Relaxed crystal structures

Zn2Ti3O8 (P21/c), relaxed in r2SCAN:
{"group": "P2_1/n", "cell": {"a": 7.785, "b": 8.199, "c": 5.496, "beta": 101.61}, "sites": [["Zn", "4e", 0.6181, 0.1305, 0.0954], ["Ti", "2d", 0, 0, 0.5], ["Ti", "4e", 0.1966, 0.1962, 0.0706], ["O", "4e", 0.0414, 0.1128, 0.8119], ["O", "4e", 0.1091, 0.1902, 0.3611], ["O", "4e", 0.2698, 0.3826, 0.922], ["O", "4e", 0.3767, 0.0607, 0.1183]]}

Zn2Ti3O8 (P-4), relaxed in r2SCAN:
{"group": "P-4", "cell": {"a": 4.75, "c": 8.595}, "sites": [["Zn", "1a", 0, 0, 0], ["Zn", "1c", 0.5, 0.5, 0], ["Ti", "2g", 0, 0.5, 0.2473], ["Ti", "1b", 0, 0, 0.5], ["O", "4h", 0.2151, 0.2905, 0.1164], ["O", "4h", 0.8218, 0.25, 0.3738]]}

Zn2Ti3O8 (Cmce), relaxed in r2SCAN:
{"group": "Cmce", "cell": {"a": 5.947, "b": 11.931, "c": 8.347}, "sites": [["Ti", "4a", 0, 0, 0], ["Zn", "8e", 0.25, 0.1449, 0.25], ["Ti", "8f", 0, 0.3797, 0.1191], ["O", "8f", 0, 0.2535, 0.2311], ["O", "8f", 0, -0.0001, 0.2343], ["O", "16g", 0.2466, 0.1115, 0.0061]]}

Zn2Ti3O8 (P21), relaxed in r2SCAN:
{"group": "P2_1", "cell": {"a": 6.517, "b": 5.254, "c": 11.297, "beta": 86.85}, "sites": [["Zn", "2a", 0.2382, 0.005, 0.0876], ["Zn", "2a", 0.7435, 0.0065, 0.0768], ["Ti", "2a", -0.0243, -0.0242, 0.33], ["Ti", "2a", 0.4982, 0.503, 0.1613], ["Ti", "2a", 0.2567, 0.4737, 0.4137], ["O", "2a", 0.2804, 0.376, 0.0851], ["O", "2a", 0.7237, 0.3791, 0.0772], ["O", "2a", 0.4891, 0.846, 0.1466], ["O", "2a", -0.0248, 0.9263, 0.1692], ["O", "2a", 0.0436, 0.3032, 0.3556], ["O", "2a", 0.48, 0.4016, 0.3173], ["O", "2a", 0.1892, 0.8011, 0.3856], ["O", "2a", 0.7486, 0.91, 0.4264]]}

Zn2Ti3O8 (P3), relaxed in r2SCAN:
{"group": "P3", "cell": {"a": 5.35, "c": 7.239}, "sites": [["Zn", "1a", 0, 0, 0], ["Zn", "1c", "2/3", "1/3", 0.7866], ["Ti", "1b", "1/3", "2/3", 0.2896], ["Ti", "1c", "2/3", "1/3", 0.2873], ["Ti", "1b", "1/3", "2/3", 0.7881], ["O", "3d", 0.338, -0.005, 0.2098], ["O", "3d", 0.6577, 0.981, 0.8709], ["O", "1b", "1/3", "2/3", 0.5327], ["O", "1c", "2/3", "1/3", 0.5211]]}
